Relaxed structures from a DFT study of the reaction Si3H8(g) + H* → SiH3* + Si2H6(g) (exchange with a surface group; the molecule's Si atom gives one of its own H atoms to the leaving group, and takes the surface's) at a surface Si atom on H-covered Si(111)

They can include metastable forms and reference structures, such as a clean host or a free molecule. Learned potentials proposed many of the starting structures, and made any amorphous part.

A slab (H26Si75), relaxed in r2SCAN+rVV10 with the first 27 atoms held:
101
Lattice="11.5311 0 0 -5.7655 9.9862 0 0 0 32.5" pbc="T T F"
H 0 0 6
H 3.844 0 6
H 7.687 0 6
H -1.922 3.329 6
H 1.922 3.329 6
H 5.765 3.329 6
H -3.844 6.657 6
H 0 6.657 6
H 3.844 6.657 6
Si 0 0 7.49
Si 3.844 0 7.49
Si 7.687 0 7.49
Si -1.922 3.329 7.49
Si 1.922 3.329 7.49
Si 5.765 3.329 7.49
Si -3.844 6.657 7.49
Si 0 6.657 7.49
Si 3.844 6.657 7.49
Si 0 2.219 8.275
Si 3.844 2.219 8.275
Si 7.687 2.219 8.275
Si -1.922 5.548 8.275
Si 1.922 5.548 8.275
Si 5.766 5.548 8.275
Si -3.844 8.877 8.275
Si 0 8.877 8.275
Si 3.844 8.877 8.275
Si -0.001 2.219 10.624
Si 3.844 2.219 10.625
Si 7.687 2.22 10.625
Si -1.923 5.549 10.625
Si 1.922 5.55 10.624
Si 5.764 5.549 10.624
Si -3.844 8.879 10.624
Si -0.001 8.878 10.625
Si 3.844 8.878 10.624
Si 1.923 1.111 11.412
Si 5.766 1.111 11.411
Si 9.609 1.111 11.41
Si 0 4.439 11.411
Si 3.843 4.438 11.412
Si 7.687 4.44 11.409
Si -1.921 7.769 11.409
Si 1.922 7.769 11.411
Si 5.765 7.768 11.408
Si 1.922 1.114 13.766
Si 5.766 1.111 13.764
Si 9.607 1.111 13.763
Si 0 4.439 13.765
Si 3.843 4.441 13.764
Si 7.685 4.44 13.761
Si -1.923 7.771 13.761
Si 1.921 7.77 13.764
Si 5.767 7.77 13.76
Si 0.001 0.001 14.548
Si -1.924 3.331 14.547
Si -3.844 6.659 14.547
Si -0.002 6.66 14.548
Si 3.845 6.659 14.549
Si 3.843 0.003 14.552
Si 7.688 0.003 14.553
Si 1.921 3.331 14.557
Si 5.766 3.331 14.551
Si 0.001 -0.001 16.9
Si 3.843 0.002 16.904
Si 7.687 0.002 16.907
Si -1.926 3.334 16.897
Si 1.923 3.332 16.912
Si 5.766 3.332 16.903
Si -3.844 6.66 16.898
Si -0.004 6.661 16.899
Si 3.847 6.662 16.901
Si -0.006 2.219 17.654
Si 3.848 2.221 17.669
Si 7.688 2.222 17.667
Si -1.923 5.551 17.664
Si 1.922 5.557 17.657
Si 5.768 5.552 17.666
Si -3.844 8.877 17.668
Si -0.001 8.879 17.668
Si 3.845 8.879 17.669
H -0.03 2.21 19.148
H 3.859 2.218 19.164
H 7.693 2.23 19.163
H -1.93 5.553 19.16
H 1.921 5.584 19.151
H 5.774 5.557 19.162
H -3.847 8.867 19.163
H -0.002 8.875 19.165
H 3.849 8.875 19.165
H 0.059 4.383 20.638
H 1.994 1.187 20.751
H 3.8 4.387 20.807
H -0.241 0.92 21.614
H 2.836 6.42 21.68
Si 1.059 1.608 21.825
Si 0.826 3.934 21.831
Si 2.934 4.95 21.874
H 0.063 4.347 23.041
H 1.622 1.172 23.13
H 3.575 4.686 23.188

A slab (H26Si75), relaxed in r2SCAN+rVV10 with the first 27 atoms held:
101
Lattice="11.5311 0 0 -5.7655 9.9862 0 0 0 32.5" pbc="T T F"
H 0 0 6
H 3.844 0 6
H 7.687 0 6
H -1.922 3.329 6
H 1.922 3.329 6
H 5.765 3.329 6
H -3.844 6.657 6
H 0 6.657 6
H 3.844 6.657 6
Si 0 0 7.49
Si 3.844 0 7.49
Si 7.687 0 7.49
Si -1.922 3.329 7.49
Si 1.922 3.329 7.49
Si 5.765 3.329 7.49
Si -3.844 6.657 7.49
Si 0 6.657 7.49
Si 3.844 6.657 7.49
Si 0 2.219 8.275
Si 3.844 2.219 8.275
Si 7.687 2.219 8.275
Si -1.922 5.548 8.275
Si 1.922 5.548 8.275
Si 5.766 5.548 8.275
Si -3.844 8.877 8.275
Si 0 8.877 8.275
Si 3.844 8.877 8.275
Si 0.001 2.22 10.624
Si 3.844 2.219 10.623
Si 7.688 2.219 10.624
Si -1.921 5.548 10.625
Si 1.921 5.547 10.624
Si 5.766 5.548 10.625
Si -3.842 8.877 10.624
Si 0 8.877 10.624
Si 3.844 8.876 10.624
Si 1.922 1.109 11.41
Si 5.766 1.109 11.409
Si 9.611 1.109 11.41
Si 0 4.438 11.413
Si 3.844 4.437 11.409
Si 7.689 4.438 11.412
Si -1.92 7.766 11.412
Si 1.922 7.766 11.407
Si 5.768 7.767 11.409
Si 1.923 1.109 13.762
Si 5.766 1.109 13.761
Si 9.612 1.109 13.762
Si 0 4.438 13.767
Si 3.844 4.437 13.761
Si 7.689 4.437 13.765
Si -1.919 7.765 13.766
Si 1.922 7.765 13.758
Si 5.77 7.768 13.761
Si 3.845 -0.001 14.548
Si 1.923 3.328 14.55
Si 5.766 3.328 14.549
Si 3.847 6.659 14.538
Si 1.924 9.984 14.541
Si 0.003 -0.001 14.551
Si -1.921 3.326 14.555
Si -3.841 6.656 14.552
Si 0.003 6.657 14.556
Si 0.003 0 16.905
Si 3.845 0 16.9
Si 1.924 3.328 16.901
Si 5.764 3.328 16.901
Si 9.609 3.323 16.909
Si -3.842 6.655 16.906
Si 0.006 6.658 16.911
Si 3.849 6.66 16.885
Si 1.924 9.983 16.889
Si 0.004 2.218 17.669
Si 3.845 2.218 17.664
Si 7.683 2.21 17.658
Si -1.918 5.544 17.662
Si 1.936 5.548 17.657
Si 5.763 5.549 17.66
Si -3.84 8.875 17.666
Si 0.004 8.881 17.661
Si 3.845 8.875 17.658
H 0.007 2.219 19.166
H 3.846 2.218 19.16
H 7.667 2.183 19.152
H -1.916 5.543 19.157
H 1.969 5.549 19.151
H 5.74 5.557 19.154
H -3.836 8.875 19.163
H 0.01 8.904 19.156
H 3.837 8.869 19.154
H 7.672 4.67 20.644
H -0.145 6.77 20.606
H 9.221 2.897 21.161
H 0.729 4.633 21.298
Si 8.366 3.961 21.748
Si 0.142 5.91 21.781
H 7.34 3.321 22.612
H 1.144 6.598 22.636
Si -1.816 5.432 22.967
H -2.556 6.682 23.292
H -1.439 4.777 24.249

A slab (H20Si73), relaxed in r2SCAN+rVV10 with the first 27 atoms held:
93
Lattice="11.5311 0 0 -5.7655 9.9862 0 0 0 32.5" pbc="T T F"
H 0 0 6
H 3.844 0 6
H 7.687 0 6
H -1.922 3.329 6
H 1.922 3.329 6
H 5.765 3.329 6
H -3.844 6.657 6
H 0 6.657 6
H 3.844 6.657 6
Si 0 0 7.49
Si 3.844 0 7.49
Si 7.687 0 7.49
Si -1.922 3.329 7.49
Si 1.922 3.329 7.49
Si 5.765 3.329 7.49
Si -3.844 6.657 7.49
Si 0 6.657 7.49
Si 3.844 6.657 7.49
Si 0 2.219 8.275
Si 3.844 2.219 8.275
Si 7.687 2.219 8.275
Si -1.922 5.548 8.275
Si 1.922 5.548 8.275
Si 5.766 5.548 8.275
Si -3.844 8.877 8.275
Si 0 8.877 8.275
Si 3.844 8.877 8.275
Si 0 2.219 10.624
Si 3.844 2.219 10.624
Si 7.688 2.219 10.624
Si -1.922 5.547 10.624
Si 1.922 5.548 10.625
Si 5.766 5.547 10.624
Si -3.844 8.876 10.623
Si 0.001 8.877 10.624
Si 3.844 8.877 10.624
Si 1.923 1.109 11.409
Si 5.767 1.109 11.411
Si 9.61 1.109 11.411
Si 0.001 4.438 11.411
Si 3.845 4.438 11.411
Si 7.688 4.438 11.411
Si -1.921 7.767 11.409
Si 1.923 7.767 11.411
Si 5.766 7.767 11.409
Si 1.923 1.108 13.761
Si 5.767 1.109 13.764
Si 9.61 1.109 13.764
Si 0.001 4.438 13.764
Si 3.845 4.438 13.764
Si 7.689 4.437 13.764
Si -1.921 7.766 13.761
Si 1.923 7.766 13.764
Si 5.767 7.766 13.761
Si 1.924 3.326 14.549
Si -3.842 6.657 14.547
Si 0 6.657 14.549
Si 3.846 6.657 14.549
Si -5.764 9.985 14.547
Si -1.92 9.985 14.547
Si -1.92 3.328 14.552
Si 5.767 3.328 14.552
Si 1.924 9.985 14.552
Si -1.919 3.328 16.905
Si 1.924 3.329 16.9
Si 5.767 3.328 16.904
Si -3.842 6.657 16.898
Si 0.004 6.655 16.9
Si 3.844 6.655 16.901
Si -5.763 9.985 16.898
Si -1.92 9.985 16.898
Si 1.924 9.985 16.905
Si 0.004 2.216 17.664
Si 3.845 2.217 17.664
Si 7.69 2.218 17.667
Si -1.92 5.548 17.664
Si 1.925 5.546 17.676
Si 5.769 5.548 17.664
Si -3.841 8.875 17.661
Si 0.001 8.875 17.664
Si 3.848 8.875 17.664
H 0.004 2.208 19.16
H 3.846 2.208 19.159
H 7.689 2.218 19.162
H -1.927 5.552 19.159
H 5.775 5.551 19.16
H -3.841 8.875 19.157
H -0.005 8.878 19.16
H 3.855 8.879 19.16
Si 1.914 5.54 20.017
H 3.107 4.821 20.535
H 0.691 4.858 20.516
H 1.93 6.932 20.535
